Relaxed point defects in AlSiTe (R-3m)

Each is one defect in a periodic cell, named by the atoms that it adds and removes. Nearby atoms may have rearranged, and its site needn't be the most stable one. Unless it was free, the lattice is the bulk crystal's, which may come from another functional.

One interstitial Mg atom (Al16MgSi16Te16), loosely relaxed in r2SCAN+rVV10:
49
Lattice="1.9966 -10.3748 0 -9.9831 -3.4583 0 0 -4.611 -11.782" pbc="T T T"
Mg -4.078 -13.742 -11.591
Te -7.961 -9.196 -10.135
Te -2.001 -5.757 -10.055
Te -8.04 -16.136 -10.018
Te -4 -9.189 -10.023
Te -0.001 -9.244 -10.037
Te -4.006 -16.108 -9.948
Te -5.987 -12.685 -9.779
Te -2.044 -12.698 -9.832
Al 0.043 -6.899 -8.808
Al -2.006 -10.278 -8.653
Al -6.01 -10.231 -8.671
Al -8.067 -6.955 -8.725
Al -3.924 -6.915 -8.665
Al -8.093 -13.893 -8.628
Al 0.048 -13.911 -8.634
Al -3.984 -13.893 -8.453
Si 0.012 -6.905 -6.4
Si -6.025 -10.378 -6.252
Si -8.029 -6.928 -6.296
Si -8.008 -13.826 -6.206
Si -1.997 -10.374 -6.228
Si -4 -6.93 -6.23
Si -1.991 -3.471 -6.196
Si -3.986 -13.897 -6.082
Si -4.01 -11.546 -5.564
Si -6.041 -8.064 -5.561
Si -1.947 -8.043 -5.577
Si -6.028 -15.028 -5.486
Si -8.033 -11.505 -5.529
Si -0.014 -11.53 -5.476
Si 0.005 -4.667 -5.514
Si -3.948 -4.658 -5.431
Al -1.129 -7.567 -3.304
Al -4.084 -11.634 -3.15
Al -8.321 -11.344 -3.087
Al -6.098 -8.052 -3.129
Al 0.006 -5.056 -3.066
Al -8.088 -4.656 -3.05
Al -0.018 -11.546 -3.024
Al -3.933 -4.689 -2.984
Te -3.802 -9.124 -2.436
Te -6.131 -12.659 -1.915
Te -0.048 -2.496 -1.89
Te -6.022 -5.781 -1.803
Te -4.069 -2.323 -1.812
Te -0.035 -9.338 -1.591
Te -7.861 -9.209 -1.582
Te -2.078 -5.788 -1.492

One interstitial Mg atom (Al16MgSi16Te16, charge +1, atomic moments summing to 0.3 μB), relaxed in r2SCAN+rVV10:
49
Lattice="1.9966 -10.3748 0 -9.9831 -3.4583 0 0 -4.611 -11.782" pbc="T T T"
Te -1.996 -12.671 -9.999
Te -7.964 -9.205 -10.04
Te -3.966 -9.213 -10.018
Te 0.025 -9.214 -10.001
Te -1.989 -5.756 -10.046
Te -7.989 -16.141 -9.947
Te -3.98 -16.139 -9.927
Te -5.976 -12.675 -9.924
Al -0.059 -13.886 -8.678
Al -8.004 -13.822 -8.655
Al -1.969 -10.365 -8.702
Al -5.965 -10.287 -8.692
Al -7.993 -6.956 -8.663
Al -3.91 -6.94 -8.689
Al 0.021 -6.887 -8.734
Al -3.944 -13.817 -8.641
Si -5.987 -10.37 -6.265
Si -1.987 -10.37 -6.267
Si -3.979 -6.912 -6.253
Si -0.004 -6.904 -6.299
Si -2.009 -3.462 -6.252
Si -7.99 -13.842 -6.235
Si -3.978 -13.842 -6.219
Si -7.993 -6.926 -6.242
Si -7.994 -11.523 -5.573
Si -3.983 -11.523 -5.556
Si -5.985 -14.994 -5.526
Si -0.004 -11.536 -5.526
Si -5.976 -8.064 -5.55
Si -1.976 -8.069 -5.539
Si -3.981 -4.627 -5.492
Si -0.006 -4.62 -5.537
Al -8.028 -11.546 -3.152
Al -3.969 -11.543 -3.136
Al -0.019 -11.543 -3.091
Al -5.976 -8.035 -3.129
Al -1.929 -8.02 -3.112
Al -8.003 -4.701 -3.099
Al -4.007 -4.644 -3.057
Al -0.077 -4.592 -3.101
Te -5.998 -12.689 -1.867
Te -7.992 -9.226 -1.864
Te -3.982 -9.223 -1.844
Te 0.009 -9.238 -1.795
Te -6.005 -5.785 -1.752
Te -4.01 -2.318 -1.789
Te -0.019 -2.319 -1.774
Te -1.997 -5.775 -1.743
Mg -5.986 -10.376 -0.004
